Relaxed structures from a DFT study of randomly placed V vacancies in Al3V (I4/mmm); D022 structure, 6.2 per 100 lattice sites, or 25% of the V sites

They can include metastable forms, forms that only their symmetry keeps from distorting, and reference structures, such as a clean host or a free molecule. Many lattices were held, and may come from another functional. Learned potentials proposed many of the starting structures, and made any amorphous part.

A periodic cell (144 Al and 36 V atoms), relaxed in PBEsol with the lattice free:
180
Lattice="7.495 -7.5118 8.2094 -11.2443 -3.7573 8.2096 -3.7479 -11.264 -8.2056" pbc="T T T"
Al -3.75 -9.402 -6.133
Al -0.077 -15.015 -4.063
V -5.628 -13.149 -4.122
Al -3.686 -11.35 -4.104
V -5.621 -9.41 -4.092
V -1.862 -9.407 -4.083
Al -5.642 -15.022 -2.072
Al -11.238 -13.147 -2.061
Al -3.754 -9.447 -2.103
Al -5.626 -7.535 -2.053
Al -1.891 -15.011 -2.045
Al -3.786 -13.157 -2.041
Al 0.032 -13.154 -2.025
Al -7.497 -13.147 -2.047
Al -9.367 -11.267 -2.05
Al -5.641 -11.268 -2.049
Al -1.86 -11.236 -1.988
Al -7.499 -9.4 -2.048
Al 0.018 -9.388 -2.045
Al -1.869 -7.538 -2.032
Al -5.519 -5.619 -0.072
Al -1.971 -5.61 -0.074
Al -5.63 -16.882 -0.012
Al -1.827 -16.827 -0.039
Al 1.832 -16.826 0.009
V -11.233 -15.025 0.004
V -7.499 -15.017 0.011
V -3.762 -15.019 0.001
Al -5.631 -13.151 0.002
Al -1.824 -13.222 -0.022
Al -13.111 -13.146 0.01
Al -9.378 -13.147 0.011
V -11.247 -11.262 0.017
V -7.494 -11.286 0
V -3.754 -11.294 -0.001
V -0.003 -11.271 0.016
Al -9.357 -9.408 0.012
Al -5.563 -9.353 -0.004
Al -1.941 -9.339 0.026
V -7.487 -7.52 -0.005
V 0.002 -7.516 0.002
V 0.01 -3.742 -0.01
Al 1.891 -13.146 0.07
Al -1.889 -18.771 2.027
Al 1.882 -18.765 2.036
Al -3.755 -16.9 2.045
Al -13.109 -15.003 2.038
Al -1.878 -11.326 2.012
Al -7.477 -9.415 2.048
Al 0.004 -9.399 2.018
Al -9.356 -7.56 2.041
Al -1.887 -7.48 1.998
Al 1.865 -7.529 2.026
Al -0.036 -5.621 2.011
Al 1.875 -3.738 2.02
Al -0.035 -1.866 2.021
Al -11.216 -16.901 2.066
Al -7.497 -16.896 2.064
Al -0.011 -16.925 2.077
Al -9.366 -15.014 2.071
Al -5.626 -15.029 2.065
Al -1.923 -15.03 2.082
Al 1.906 -15.044 2.097
Al -0.013 -13.167 2.061
Al -11.227 -13.144 2.087
Al -7.494 -13.15 2.063
Al -3.759 -13.146 2.06
Al 3.739 -13.144 2.108
Al -13.126 -11.315 2.056
Al -9.359 -11.274 2.067
Al -5.621 -11.276 2.053
Al 1.85 -11.268 2.107
Al -11.207 -9.405 2.051
Al -3.749 -9.414 2.057
Al -5.646 -7.519 2.062
Al -3.769 -5.609 2.063
Al -1.853 -3.748 2.053
Al -7.489 -18.773 4.119
Al -3.75 -18.777 4.1
Al -0.004 -18.778 4.095
V -9.372 -16.894 4.14
V -5.629 -16.905 4.122
V -1.873 -16.894 4.087
Al -11.294 -15.075 4.127
Al -3.759 -15.039 4.121
Al 0.061 -14.961 4.086
Al 3.751 -14.98 4.139
V -5.62 -13.152 4.149
V -1.896 -13.159 4.111
V -9.367 -13.141 4.119
Al -7.485 -11.271 4.124
Al -0.038 -11.262 4.105
Al 3.754 -11.252 4.099
Al -11.301 -11.206 4.124
Al -3.691 -11.224 4.138
V -9.342 -9.406 4.111
V -5.618 -9.388 4.104
V 1.838 -9.373 4.11
Al -3.69 -7.56 4.058
Al -11.239 -7.496 4.117
Al -7.552 -7.451 4.097
Al -0.013 -7.495 4.098
Al 3.731 -7.484 4.102
V -5.621 -5.627 4.074
V -1.895 -5.618 4.077
Al 0.08 -3.752 4.108
Al -3.757 -3.741 4.059
Al -7.496 -15.023 4.159
Al 3.748 -13.132 6.087
Al 1.826 -11.253 6.123
Al 5.632 -11.262 6.135
Al -3.759 -9.362 6.141
Al 3.735 -9.349 6.108
Al -5.623 -7.513 6.14
Al -3.765 -5.631 6.141
Al -0.026 -5.608 6.147
Al 3.758 -5.64 6.125
Al -5.619 -3.747 6.145
Al -7.481 -20.649 6.16
Al -9.32 -18.781 6.151
Al -5.614 -18.775 6.178
Al -7.49 -16.921 6.176
Al -3.757 -16.912 6.175
Al -9.387 -15.015 6.155
Al -5.607 -15.031 6.181
Al -1.877 -15.045 6.162
Al -3.757 -13.188 6.159
Al -0.069 -13.161 6.203
Al -7.49 -13.125 6.167
Al -9.364 -11.272 6.166
Al -5.625 -11.274 6.16
Al -1.882 -11.278 6.162
Al -11.202 -9.389 6.182
Al -7.48 -9.389 6.167
Al -0.007 -9.372 6.179
Al -9.354 -7.538 6.16
Al -1.881 -7.472 6.165
Al 1.853 -7.524 6.186
Al 5.653 -7.464 6.175
Al -11.22 -5.625 6.175
Al -7.476 -5.628 6.171
V -7.473 -18.771 8.235
V -3.745 -15.055 8.224
Al -9.307 -13.215 8.236
Al -1.946 -13.109 8.247
V -7.484 -11.27 8.233
V -0.009 -11.259 8.204
Al -9.362 -9.39 8.233
Al -5.557 -9.432 8.214
Al -1.939 -9.429 8.176
Al 1.926 -9.441 8.18
Al 5.55 -9.437 8.155
V -7.487 -7.499 8.221
V -3.742 -7.506 8.192
V -0.011 -7.491 8.177
V 3.734 -7.486 8.195
Al -9.361 -5.626 8.204
Al -5.613 -5.633 8.211
V -11.235 -3.76 8.196
Al -5.674 -16.847 8.281
Al -5.627 -13.164 8.282
Al 0.039 -13.151 10.182
Al -0.001 -9.374 10.241
Al -1.874 -7.506 10.245
Al -5.607 -15.003 10.32
Al -3.728 -13.165 10.267
Al -7.503 -13.127 10.316
Al -5.619 -11.243 10.291
Al -1.862 -11.239 10.257
Al 1.837 -11.241 10.26
Al -7.468 -9.364 10.251
Al 3.745 -9.353 10.26
Al -3.75 -9.331 10.297
Al -5.624 -7.503 10.266
Al -3.763 -11.357 12.285
Al -0.052 -11.318 12.295
V -5.624 -9.37 12.313
V -1.875 -9.404 12.296
V 1.87 -9.388 12.304
Al -1.871 -11.241 14.36

A periodic cell (144 Al and 36 V atoms), relaxed in PBEsol with the lattice free:
180
Lattice="1.8862 -5.6195 12.3271 -13.148 1.8719 4.1002 -5.6386 -13.1076 -4.11" pbc="T T T"
Al -7.503 -13.066 -2.097
Al -9.416 -11.276 -2.008
Al -5.629 -11.239 -2.038
Al -7.5 -9.386 -2.007
Al -9.332 -13.178 0.035
Al -5.698 -13.166 0.01
V -15.042 -11.253 -0.015
V -11.265 -11.237 0.018
V -7.51 -11.249 -0.006
Al -13.17 -9.377 -0.007
Al -9.339 -9.304 0.005
Al -5.639 -9.263 0.017
V -11.293 -7.499 -0.041
Al -9.353 -5.668 0.023
Al -1.933 -5.613 -0.015
Al -1.94 -1.932 0.034
V -0.013 -0.011 0.006
Al -5.624 -5.656 0.051
Al -11.315 -13.105 2.036
Al -9.409 -11.244 2
Al -5.615 -11.244 2.043
Al -16.914 -7.525 2.036
Al -11.297 -5.65 2.007
Al -7.529 -5.626 2.006
Al -3.75 -5.596 2.04
Al -1.859 -3.764 2.026
Al -9.394 -3.699 2.023
Al -5.645 -0.006 2.04
Al -5.599 -14.985 2.093
Al -7.494 -13.08 2.09
Al -16.901 -11.228 2.051
Al -13.165 -11.246 2.063
Al -15.023 -9.365 2.054
Al -11.325 -9.37 2.062
Al -7.479 -9.412 2.072
Al -3.752 -9.386 2.068
Al -13.155 -7.492 2.054
Al -9.412 -7.525 2.052
Al -5.64 -7.489 2.087
Al -15.004 -5.627 2.068
Al -13.082 -3.739 2.102
Al -5.663 -3.732 2.072
Al -7.51 -1.862 2.052
Al -3.751 -1.841 2.073
Al -3.754 -3.748 4.047
Al -11.237 -14.934 4.105
Al -7.573 -14.918 4.109
V -16.917 -13.105 4.104
V -13.156 -13.098 4.119
V -5.625 -13.122 4.121
Al -15.036 -11.237 4.113
Al -7.614 -11.201 4.126
Al -3.76 -11.247 4.111
V -16.897 -9.368 4.094
V -13.152 -9.382 4.123
V -5.598 -9.36 4.1
V -1.883 -9.359 4.124
Al -11.194 -7.497 4.117
Al -7.536 -7.465 4.071
Al -15.092 -7.434 4.103
Al -3.793 -7.424 4.064
V -13.144 -5.62 4.084
V -1.857 -5.616 4.113
Al -7.512 -3.853 4.075
Al -11.194 -3.801 4.102
Al -0.056 -3.686 4.098
V -13.128 -1.861 4.082
V -9.391 -1.87 4.097
V -5.644 -1.864 4.107
Al -11.268 0.002 4.097
Al -7.516 0.002 4.104
Al -11.163 -11.258 4.151
Al -5.605 -14.985 6.134
Al -7.495 -13.082 6.137
Al -16.902 -11.236 6.148
Al -13.202 -11.229 6.145
Al -1.926 -11.235 6.137
Al -11.282 -9.352 6.1
Al -13.204 -7.505 6.111
Al -9.352 -7.507 6.135
Al -5.624 -7.508 6.147
Al -11.287 -5.617 6.122
Al -13.133 -3.734 6.146
Al -11.275 -1.881 6.149
Al -13.111 0.007 6.118
Al -9.4 -0.005 6.149
Al -3.752 -16.861 6.178
Al -13.152 -14.987 6.155
Al -9.387 -14.994 6.156
Al -15.025 -13.127 6.178
Al -11.29 -13.123 6.159
Al -3.751 -13.118 6.196
Al -9.389 -11.225 6.237
Al -5.611 -11.244 6.164
Al -15.033 -9.366 6.165
Al -7.451 -9.374 6.166
Al -3.745 -9.339 6.172
Al -1.88 -7.492 6.161
Al -14.99 -5.582 6.183
Al -7.504 -5.625 6.18
Al -3.722 -5.609 6.162
Al -1.859 -3.762 6.175
Al -9.386 -3.714 6.167
Al -5.643 -3.707 6.157
Al -7.515 -1.879 6.152
Al -3.751 -1.885 6.153
Al -9.327 -16.792 8.208
Al -5.69 -16.783 8.231
V -15.014 -14.986 8.215
V -11.277 -14.996 8.205
V -3.753 -14.975 8.233
Al -16.879 -13.113 8.216
Al -13.085 -13.057 8.215
Al -9.383 -13.122 8.168
V -15.008 -11.236 8.243
V -7.495 -11.238 8.225
Al -9.481 -9.359 8.178
Al -5.627 -9.36 8.213
Al -13.052 -9.348 8.225
V -7.511 -7.475 8.183
V -3.746 -7.491 8.224
Al -13.082 -5.685 8.202
Al -9.456 -5.684 8.156
Al -5.62 -5.614 8.166
Al -1.861 -5.625 8.212
V -11.265 -3.751 8.21
V -7.531 -3.762 8.189
V -3.753 -3.74 8.187
V 0.005 -3.728 8.226
Al -9.39 -1.87 8.203
Al -5.7 -13.177 8.255
V -3.754 -11.249 8.253
Al -1.825 -9.43 8.26
Al -3.773 -13.096 10.236
Al -1.878 -7.45 10.243
Al -7.508 -5.606 10.246
Al -13.146 -3.758 10.241
Al -1.866 -3.789 10.235
Al -11.276 -16.862 10.253
Al -13.153 -14.982 10.258
Al -9.414 -14.996 10.288
Al -15.026 -13.113 10.272
Al -11.261 -13.14 10.287
Al -7.533 -13.121 10.253
Al -13.167 -11.248 10.257
Al -9.345 -11.219 10.273
Al -5.634 -11.207 10.269
Al -1.901 -11.234 10.321
Al -11.248 -9.363 10.267
Al -7.508 -9.368 10.255
Al -3.789 -9.361 10.27
Al -13.167 -7.481 10.256
Al -9.347 -7.496 10.261
Al -5.635 -7.479 10.27
Al -11.261 -5.593 10.289
Al -3.773 -5.616 10.28
Al 0.021 -5.63 10.296
Al -9.385 -3.751 10.252
Al -5.626 -3.743 10.258
Al -11.265 -1.884 10.258
Al -15.03 -14.995 12.328
V -13.161 -13.107 12.321
Al -11.32 -11.174 12.28
V -9.377 -9.35 12.319
V -5.641 -9.347 12.329
Al -11.314 -7.556 12.283
Al -7.502 -7.473 12.313
Al -3.697 -7.544 12.336
V -13.135 -5.64 12.331
V -9.395 -5.617 12.288
V -5.624 -5.606 12.31
V -1.874 -5.606 12.331
Al -11.27 -3.736 12.317
Al -7.509 -3.749 12.308
Al -14.964 -11.166 12.368
Al -13.12 -7.474 14.4
Al -9.388 -7.47 14.365
Al -11.26 -5.618 14.368
Al -7.502 -5.621 14.368
Al -9.382 -3.747 14.369

A periodic cell (144 Al and 36 V atoms), relaxed in PBEsol with the lattice free:
180
Lattice="-1.8704 -13.1293 -4.1186 13.118 -1.8805 -4.1143 5.6197 -5.6185 12.3253" pbc="T T T"
Al 7.517 -13.118 -6.155
Al 11.254 -13.086 -6.169
Al 9.357 -11.255 -6.176
Al 11.235 -9.394 -6.185
Al 9.347 -14.996 -6.137
Al 7.433 -15.085 -4.116
Al 11.224 -15.004 -4.146
V 5.648 -13.157 -4.102
V 9.364 -13.132 -4.096
V 13.105 -13.131 -4.127
Al 3.766 -11.261 -4.077
Al 7.439 -11.21 -4.079
Al 11.244 -11.245 -4.119
V 9.358 -9.38 -4.122
Al 7.432 -7.556 -4.146
Al 11.237 -7.506 -4.117
V 9.379 -5.623 -4.135
V 13.115 -5.643 -4.12
Al 11.331 -3.696 -4.121
Al 11.238 -16.889 -2.078
Al 9.387 -15.006 -2.052
Al 13.123 -15.01 -2.079
Al 7.504 -13.178 -2.079
Al 3.772 -13.139 -2.063
Al 11.248 -13.144 -2.057
Al 1.846 -11.256 -2.118
Al 5.636 -11.265 -2.069
Al 9.397 -11.263 -2.084
Al 13.095 -11.249 -2.07
Al 0.014 -9.368 -2.068
Al 3.74 -9.349 -2.061
Al 1.854 -7.494 -2.056
Al 9.391 -7.499 -2.059
Al 13.088 -7.507 -2.098
Al 3.736 -5.661 -2.09
Al 7.512 -5.658 -2.097
Al 11.24 -5.637 -2.054
Al 5.636 -3.752 -2.098
Al 9.409 -3.759 -2.11
Al 7.512 -1.856 -2.056
Al 5.622 -14.984 -2.011
Al -0.033 -13.127 -2.02
Al 11.237 -9.375 -2.044
Al 7.519 -9.349 -2.049
Al 5.626 -7.443 -1.99
Al 13.098 -3.789 -2.04
Al 9.4 -16.898 -0.002
Al 13.129 -16.876 -0.011
V 3.731 -15.035 -0.016
V 7.528 -15.029 0
V 11.255 -14.995 0.009
Al 1.946 -13.056 -0.045
Al 9.311 -13.079 0.033
Al 13.117 -13.122 0.019
Al 5.624 -13.049 0.014
V 11.237 -11.248 -0.003
V 14.985 -11.245 -0.015
Al 5.635 -9.459 -0.021
Al 1.925 -9.439 -0.025
Al 9.317 -9.428 0.002
Al 13.178 -9.305 -0.01
V 0.007 -7.484 0.002
V 3.744 -7.488 -0.021
V 7.515 -7.478 -0.025
V 11.248 -7.492 -0.011
Al 13.173 -5.693 -0.028
Al 1.932 -5.563 0.014
Al 9.311 -5.557 -0.011
Al 5.634 -5.487 0.005
V 11.235 -3.763 -0.005
V 14.959 -3.742 -0.017
Al 5.55 -1.943 0.009
Al 1.933 -1.832 -0.013
Al 13.127 -18.746 2.048
Al 7.524 -16.893 2.044
Al 14.993 -16.878 2.041
Al 1.869 -14.993 2.033
Al 5.634 -15.035 1.987
Al 13.113 -15.031 2.042
Al 3.737 -13.151 2.035
Al 7.49 -13.156 2.019
Al 11.247 -13.135 2.007
Al 15.017 -13.113 2.004
Al 13.094 -11.212 2.023
Al 11.24 -9.372 2.04
Al 1.858 -7.535 1.989
Al 5.615 -7.498 2.023
Al 9.396 -7.5 2.028
Al 3.776 -5.626 2.018
Al 11.252 -5.629 2.031
Al 1.868 -3.736 2.002
Al 11.254 -16.89 2.057
Al 9.388 -15.052 2.051
Al 1.84 -11.235 2.061
Al 5.633 -11.238 2.058
Al 9.393 -11.231 2.096
Al 15.002 -9.401 2.072
Al 3.767 -9.344 2.062
Al 7.483 -9.323 2.067
Al 13.1 -7.508 2.058
Al 7.495 -5.664 2.067
Al 14.997 -5.606 2.061
Al 5.642 -3.76 2.125
Al 9.4 -3.756 2.086
Al 3.744 -1.88 2.109
Al 11.263 -18.759 4.11
Al 15.052 -18.798 4.092
V 9.378 -16.883 4.119
V 13.112 -16.866 4.105
V 16.854 -16.879 4.095
Al 3.869 -14.991 4.09
Al 7.417 -14.952 4.104
Al 14.925 -14.953 4.095
Al 11.234 -14.913 4.136
V 1.874 -13.106 4.092
V 16.836 -13.139 4.08
Al 3.804 -11.298 4.054
Al 7.511 -11.348 4.06
Al 11.249 -11.345 4.115
Al 14.924 -11.312 4.094
V 5.626 -9.388 4.098
V 9.371 -9.383 4.099
V 13.121 -9.374 4.097
V 16.856 -9.371 4.101
Al 7.49 -7.511 4.1
Al 11.238 -7.504 4.093
Al 14.992 -7.507 4.068
Al 3.697 -7.441 4.08
V 5.626 -5.632 4.133
V 9.37 -5.641 4.115
V 13.137 -5.648 4.091
Al 3.66 -3.818 4.069
Al 7.508 -3.763 4.12
Al 11.244 -16.927 6.136
Al 3.74 -16.838 6.136
Al 9.371 -15.018 6.127
Al 5.617 -11.225 6.141
Al 9.372 -11.198 6.149
Al 16.862 -11.248 6.146
Al 3.746 -9.372 6.142
Al 7.491 -9.374 6.14
Al 11.248 -9.362 6.143
Al 16.834 -7.507 6.125
Al 5.574 -3.733 6.148
Al 9.394 -18.771 6.171
Al 7.499 -16.861 6.172
Al 5.626 -14.977 6.207
Al 13.114 -15.023 6.151
Al 3.706 -13.133 6.167
Al 7.506 -13.102 6.195
Al 11.252 -13.097 6.171
Al 15.014 -13.122 6.185
Al 13.11 -11.204 6.168
Al 15.004 -9.381 6.153
Al 5.617 -7.511 6.161
Al 9.369 -7.499 6.172
Al 13.138 -7.501 6.153
Al 7.49 -5.651 6.158
Al 3.78 -5.634 6.187
Al 11.249 -5.641 6.167
Al 5.605 -16.964 8.176
V 7.494 -14.98 8.198
Al 9.438 -13.173 8.182
Al 5.608 -13.109 8.167
V 7.483 -11.248 8.194
V 11.252 -11.23 8.212
Al 5.605 -9.377 8.207
Al 9.36 -9.371 8.243
Al 13.13 -9.359 8.235
V 7.49 -7.493 8.215
V 11.253 -7.484 8.229
V 15.023 -7.494 8.21
V 3.753 -3.751 8.212
Al 5.676 -5.572 8.252
Al 9.318 -5.563 8.265
Al 9.363 -7.503 10.241
Al 5.607 -11.253 10.27
Al 7.459 -9.372 10.254
Al 5.626 -7.523 10.253
Al 7.485 -5.642 10.279
